Relaxed structures: Cs2TaSBr5

In Cs2TaSBr5, one Br atom in 20 (site 2 of 2) was replaced by Cl or I. All runs used one cell of 36 atoms, in which the atoms and the lattice relaxed.

Cs2TaSBr5 (I4mm), relaxed in BLYP (SIESTA):
{"group": "I4mm", "cell": {"a": 7.838, "c": 11.763}, "sites": [["Br", "2a", 0, 0, 0.5301], ["Br", "8c", 0.2342, 0.2342, 0.7503], ["Cs", "4b", 0, 0.5, 0.0013], ["S", "2a", 0, 0, 0.9633], ["Ta", "2a", 0, 0, 0.7745]]}

Cl substituting for Br (site 2 of 2) in Cs2TaSBr5 (I4mm), 1 in 20, relaxed in r2SCAN (VASP):
36
Lattice="7.5345 7.5345 0.0047 -7.5255 7.5255 0 7.5336 0.008 11.1263" pbc="T T T"
Cs 0.012 3.759 0
Cs -3.766 7.538 0
S 0.002 7.527 0.314
S 7.547 7.548 0.31
Ta -0.001 7.525 2.508
Ta 7.563 7.563 2.505
Cl 1.709 1.709 2.779
Br -1.805 5.72 2.787
Br 1.804 5.712 2.784
Br 5.749 5.749 2.785
Br -1.814 9.33 2.784
Br 1.806 9.331 2.785
Br 5.745 9.359 2.786
Br 1.834 13.271 2.786
Br 0.004 7.529 5.303
Br 7.549 7.549 5.308
Cs 3.757 0.018 5.543
Cs 0.018 3.757 5.543
Cs 3.777 7.535 5.549
Cs 0.009 11.302 5.549
S 3.768 3.768 5.875
S 3.777 11.303 5.875
Ta 3.771 3.771 8.07
Ta 3.776 11.301 8.068
Br 5.577 1.965 8.347
Br 1.965 5.577 8.347
Br 5.577 5.577 8.347
Br 1.969 9.495 8.344
Br 9.496 5.581 8.35
Br 5.581 9.496 8.35
Br 9.5 9.5 8.357
Br 5.581 13.106 8.351
Br 3.773 3.773 10.867
Br 3.77 11.296 10.873
Cs 11.311 7.539 11.126
Cs 7.539 11.311 11.126

Cl substituting for Br (site 2 of 2) in Cs2TaSBr5 (I4mm), 1 in 20, relaxed in PBEsol (VASP):
36
Lattice="7.3936 7.3936 0.0039 -7.3836 7.3836 0 7.3916 0.0079 10.9421" pbc="T T T"
Cs 0.01 3.69 0
Cs -3.694 7.394 0
Cs 3.708 7.389 0.003
Cs 0.005 11.091 0.003
S 0.003 7.387 0.269
S 7.403 7.403 0.264
Ta 0.001 7.385 2.469
Ta 7.421 7.421 2.466
Cl 1.699 1.699 2.737
Br -1.793 5.591 2.746
Br 1.795 5.582 2.743
Br 5.618 5.618 2.744
Br -1.801 9.178 2.743
Br 1.797 9.181 2.743
Br 5.614 9.206 2.744
Br 1.823 12.997 2.744
Br 0.006 7.389 5.229
Br 7.406 7.406 5.232
Cs 3.688 0.016 5.456
Cs 0.016 3.688 5.456
Cs 3.704 7.393 5.458
Cs 0.009 11.088 5.458
S 3.697 3.697 5.738
S 3.705 11.089 5.736
Ta 3.701 3.701 7.939
Ta 3.705 11.089 7.936
Br 5.496 1.905 8.215
Br 1.905 5.496 8.215
Br 5.496 5.496 8.214
Br 9.294 5.501 8.216
Br 1.909 9.293 8.212
Br 5.501 9.294 8.216
Br 9.299 9.299 8.223
Br 5.5 12.884 8.215
Br 3.702 3.702 10.7
Br 3.701 11.085 10.704

Cl substituting for Br (site 2 of 2) in Cs2TaSBr5 (I4mm), 1 in 20, relaxed in BLYP (SIESTA):
36
Lattice="7.8222 7.8222 0.0062 -7.8266 7.8266 0 7.829 0.0024 11.7544" pbc="T T T"
S -0.007 7.819 0.435
S 7.845 7.845 0.429
Ta -0.01 7.816 2.655
Ta 7.863 7.863 2.651
Cl 1.742 1.742 2.932
Br -1.843 5.983 2.941
Br 1.824 5.974 2.937
Br 6.02 6.02 2.938
Br -1.853 9.65 2.937
Br 1.826 9.652 2.937
Br 6.015 9.687 2.938
Br 1.861 13.842 2.938
Br -0.004 7.823 5.526
Br 7.846 7.846 5.535
Cs 3.907 0.012 5.854
Cs 0.012 3.907 5.854
Cs 3.924 7.825 5.855
Cs -0.002 11.75 5.855
S 3.904 3.904 6.304
S 3.915 11.741 6.313
Ta 3.911 3.911 8.526
Ta 3.91 11.737 8.533
Br 5.748 2.079 8.81
Br 2.079 5.748 8.81
Br 5.747 5.747 8.803
Br 9.903 5.745 8.821
Br 2.075 9.902 8.81
Br 5.745 9.903 8.821
Br 9.9 9.9 8.827
Br 5.744 13.57 8.83
Br 3.917 3.917 11.401
Br 3.9 11.726 11.418
Cs 7.834 3.912 11.745
Cs 3.912 7.834 11.745
Cs 11.749 7.821 11.754
Cs 7.821 11.749 11.754

I substituting for Br (site 2 of 2) in Cs2TaSBr5 (I4mm), 1 in 20, relaxed in r2SCAN (VASP):
36
Lattice="7.56 7.56 -0.0099 -7.5878 7.5878 0 7.5665 -0.0213 11.1732" pbc="T T T"
S 7.534 7.534 0.319
S -0.003 7.585 0.311
Ta 7.504 7.504 2.511
Ta 0.003 7.591 2.505
I 1.921 1.921 2.806
Br 5.706 5.706 2.795
Br -1.807 5.781 2.784
Br 1.814 5.801 2.79
Br 5.716 9.329 2.787
Br -1.787 9.402 2.79
Br 1.809 9.397 2.789
Br 1.741 13.303 2.787
Br 7.53 7.53 5.307
Br -0.008 7.58 5.313
Cs 3.762 7.564 5.58
Cs -0.024 11.349 5.58
Cs 7.513 11.372 5.599
Cs 3.784 15.101 5.599
S 3.785 3.785 5.907
S 3.757 11.345 5.906
Ta 3.773 3.773 8.098
Ta 3.758 11.346 8.101
Br 5.581 1.965 8.379
Br 1.965 5.581 8.379
Br 5.581 5.581 8.382
Br 9.538 5.568 8.372
Br 1.953 9.54 8.385
Br 5.568 9.538 8.372
Br 9.526 9.526 8.357
Br 5.568 13.156 8.371
Br 3.769 3.769 10.9
Br 3.772 11.36 10.883
Cs 7.532 3.787 11.133
Cs 3.787 7.532 11.133
Cs 11.33 7.551 11.145
Cs 7.551 11.33 11.145

I substituting for Br (site 2 of 2) in Cs2TaSBr5 (I4mm), 1 in 20, relaxed in PBEsol (VASP):
36
Lattice="7.4145 7.4145 -0.0118 -7.4428 7.4428 0 7.4199 -0.023 10.9829" pbc="T T T"
S -0.005 7.437 0.264
S 7.396 7.396 0.27
Ta 0 7.443 2.465
Ta 7.361 7.361 2.468
Br -1.799 5.644 2.741
Br 5.574 5.574 2.749
Br 1.802 5.664 2.747
Br -1.779 9.245 2.747
Br 1.796 9.239 2.745
Br 5.584 9.176 2.742
Br 1.733 13.027 2.742
I 1.907 1.907 2.767
Br -0.01 7.433 5.234
Br 7.388 7.388 5.227
Cs 3.689 7.419 5.488
Cs -0.024 11.132 5.488
Cs 7.368 11.15 5.506
Cs 3.707 14.81 5.506
S 3.71 3.71 5.762
S 3.685 11.128 5.763
Ta 3.698 3.698 7.959
Ta 3.683 11.126 7.964
Br 5.495 1.902 8.239
Br 1.902 5.495 8.239
Br 5.496 5.496 8.24
Br 9.33 5.483 8.233
Br 1.889 9.331 8.243
Br 5.483 9.33 8.233
Br 9.317 9.317 8.216
Br 5.483 12.926 8.234
Br 3.696 3.696 10.725
Br 3.695 11.137 10.712
Cs 7.387 3.711 10.95
Cs 3.711 7.387 10.95
Cs 11.11 7.405 10.959
Cs 7.405 11.11 10.959

I substituting for Br (site 2 of 2) in Cs2TaSBr5 (I4mm), 1 in 20, relaxed in BLYP (SIESTA):
36
Lattice="7.8669 7.8669 -0.0126 -7.8768 7.8768 0 7.8625 -0.0143 11.7937" pbc="T T T"
S 7.831 7.831 0.442
S 0.012 7.889 0.425
Ta 0.017 7.893 2.645
Ta 7.791 7.791 2.66
Br 5.967 5.967 2.936
Br -1.823 6.054 2.928
Br 1.855 6.073 2.937
Br 5.98 9.649 2.939
Br -1.804 9.732 2.937
Br 1.85 9.727 2.939
Br 1.772 13.857 2.939
I 1.954 1.954 2.958
Br 7.82 7.82 5.52
Br 0.002 7.879 5.534
Cs 3.911 7.867 5.885
Cs -0.01 11.787 5.885
Cs 7.829 11.832 5.902
Cs 3.955 15.706 5.902
S 3.943 3.943 6.343
S 3.919 11.796 6.328
Ta 3.929 3.929 8.56
Ta 3.922 11.799 8.55
Br 5.765 2.091 8.846
Br 2.091 5.765 8.846
Br 9.962 5.761 8.825
Br 2.087 9.964 8.841
Br 5.761 9.962 8.825
Br 9.959 9.959 8.816
Br 5.763 13.64 8.816
Br 5.766 5.766 8.856
Br 3.922 3.922 11.438
Br 3.94 11.817 11.403
Cs 7.837 3.943 11.747
Cs 3.943 7.837 11.747
Cs 11.781 7.864 11.754
Cs 7.864 11.781 11.754
